Relaxed surfaces of YBiAl2O6 (Pmc21)

Miller indices refer to the conventional cell with roughly a = 7.5 Å, b = 5.2 Å, c = 5.4 Å. A slab's termination, or an adsorbate's site, needn't be the most stable one. Unless it was free, the lattice is the bulk crystal's, which may come from another functional.

A (100) slab (8 Al, 4 Bi, 24 O and 4 Y atoms), relaxed in r2SCAN:
40
Lattice="5.2546 0 0 0 5.3381 0 0 0 30.2876" pbc="T T F"
Bi 4.112 5.079 7.307
O 2.115 0.046 7.709
O 4.273 3.117 8.014
O 4.96 0.35 9.184
Al 1.493 0.186 9.365
Al 3.574 2.827 9.545
O 2.388 1.598 9.983
O 2.571 4.203 10.039
O 4.438 2.676 11.176
Y 3.927 0.306 11.31
O 0.847 5.306 11.439
Y 1.344 3.008 11.52
O 2.486 1.627 12.932
O 2.865 4.286 12.94
Al 1.321 0.123 13.209
Al 3.946 2.765 13.258
O 5.061 1.262 13.466
O 0.209 3.875 13.515
O 1.656 0.165 15.118
Bi 3.979 5.264 15.074
Bi 1.275 2.595 15.213
O 3.599 2.834 15.17
O 5.046 1.206 16.773
O 0.193 3.931 16.821
Al 1.309 0.096 17.03
Al 3.934 2.792 17.079
O 2.389 1.617 17.348
O 2.768 4.296 17.355
Y 3.91 0.339 18.767
O 4.408 2.637 18.848
Y 1.328 2.975 18.977
O 0.816 0.006 19.112
O 2.684 1.534 20.248
O 2.867 4.267 20.304
Al 1.68 0.158 20.742
Al 3.761 2.855 20.922
O 0.295 3.019 21.103
O 0.982 0.448 22.274
O 3.14 2.715 22.579
Bi 1.143 2.41 22.981

A (100) slab (8 Al, 4 Bi, 24 O and 4 Y atoms), relaxed in r2SCAN with the first 18 atoms held:
40
Lattice="5.2546 0 0 0 5.3381 0 0 0 28.6406" pbc="T T F"
Al 1.316 0.015 11.585
Al 3.939 2.684 11.585
O 5.035 1.119 11.85
O 0.22 3.788 11.85
O 1.664 0.063 13.497
Bi 1.27 2.51 13.497
O 3.591 2.732 13.497
Bi 3.985 5.179 13.497
O 5.035 1.119 15.144
O 0.22 3.788 15.144
Al 1.316 0.015 15.409
Al 3.939 2.684 15.409
O 2.431 1.535 15.724
O 2.824 4.204 15.724
Y 3.893 0.264 17.244
O 4.366 2.564 17.244
Y 1.361 2.933 17.244
O 0.888 5.233 17.244
O 5.235 1.359 7.757
O 0.019 4.028 7.757
Al 1.272 0.061 8.002
Al 3.983 2.73 8.002
O 2.595 1.412 8.173
O 2.659 4.081 8.173
Y 3.925 0.159 9.62
Y 1.329 2.828 9.62
O 4.309 2.607 9.8
O 0.945 5.277 9.8
O 2.374 1.613 11.345
O 2.881 4.282 11.345
O 2.406 1.567 18.776
O 2.848 4.236 18.776
Al 1.34 0.013 19.056
Al 3.914 2.682 19.056
O 5.045 1.131 19.483
O 0.21 3.8 19.483
O 1.802 0.158 20.926
O 3.453 2.827 20.926
Bi 1.303 2.337 20.987
Bi 3.952 5.006 20.987

A (100) slab (16 Al, 8 Bi, 48 O and 8 Y atoms), relaxed in r2SCAN:
80
Lattice="5.3381 0 0 0 10.5091 0 0 0 30.2876" pbc="T T F"
Bi 5.024 6.503 7.75
Bi 2.355 9.26 7.75
O 2.875 7.127 7.757
O 0.206 8.636 7.757
O 1.24 0.195 9.145
O 3.909 5.06 9.145
O 1.063 5.52 9.269
O 3.732 10.244 9.269
Al 2.687 6.508 9.516
Al 0.018 9.256 9.516
Al 2.679 1.291 9.692
Al 0.01 3.963 9.692
O 4.116 2.475 9.892
O 1.447 2.779 9.892
O 4.292 7.646 9.887
O 1.623 8.118 9.887
O 2.545 0.867 11.436
Y 0.216 1.386 11.372
Y 2.886 3.869 11.372
O 5.214 4.388 11.436
O 2.576 6.102 11.362
Y 0.292 6.641 11.382
Y 2.961 9.123 11.382
O 5.245 9.662 11.362
O 4.182 2.437 12.911
O 1.513 2.817 12.911
O 4.202 7.694 12.892
O 1.533 8.069 12.892
Al 2.691 6.564 13.222
Al 0.022 9.2 13.222
Al 2.669 1.315 13.251
Al 0 3.939 13.251
O 1.12 0.211 13.517
O 3.789 5.044 13.517
O 1.128 5.468 13.503
O 3.797 10.296 13.503
Bi 5.187 1.261 15.148
Bi 2.518 3.994 15.148
Bi 5.187 6.515 15.14
O 2.724 6.923 15.137
O 0.055 8.841 15.137
Bi 2.518 9.249 15.14
O 2.724 1.668 15.151
O 0.055 3.586 15.151
O 1.128 0.214 16.784
O 3.797 5.041 16.784
O 1.12 5.465 16.771
O 3.789 10.298 16.771
Al 2.669 6.57 17.037
Al 0 9.194 17.037
Al 2.691 1.309 17.066
Al 0.022 3.945 17.066
O 4.202 2.44 17.396
O 1.533 2.815 17.396
O 4.182 7.692 17.377
O 1.513 8.072 17.377
O 2.576 0.847 18.925
Y 0.292 1.386 18.906
Y 2.961 3.868 18.906
O 5.245 4.408 18.925
O 2.545 6.121 18.851
Y 0.216 6.64 18.916
Y 2.886 9.123 18.916
O 5.214 9.642 18.851
O 4.292 2.391 20.4
O 1.623 2.863 20.4
O 4.116 7.73 20.396
O 1.447 8.034 20.396
Al 2.679 6.546 20.596
Al 0.01 9.218 20.596
Al 2.687 1.254 20.772
Al 0.018 4.001 20.772
O 1.063 0.265 21.019
O 3.732 4.989 21.019
O 1.24 5.449 21.143
O 3.909 10.315 21.143
Bi 5.024 1.249 22.538
O 2.875 1.873 22.53
O 0.206 3.382 22.53
Bi 2.355 4.006 22.538
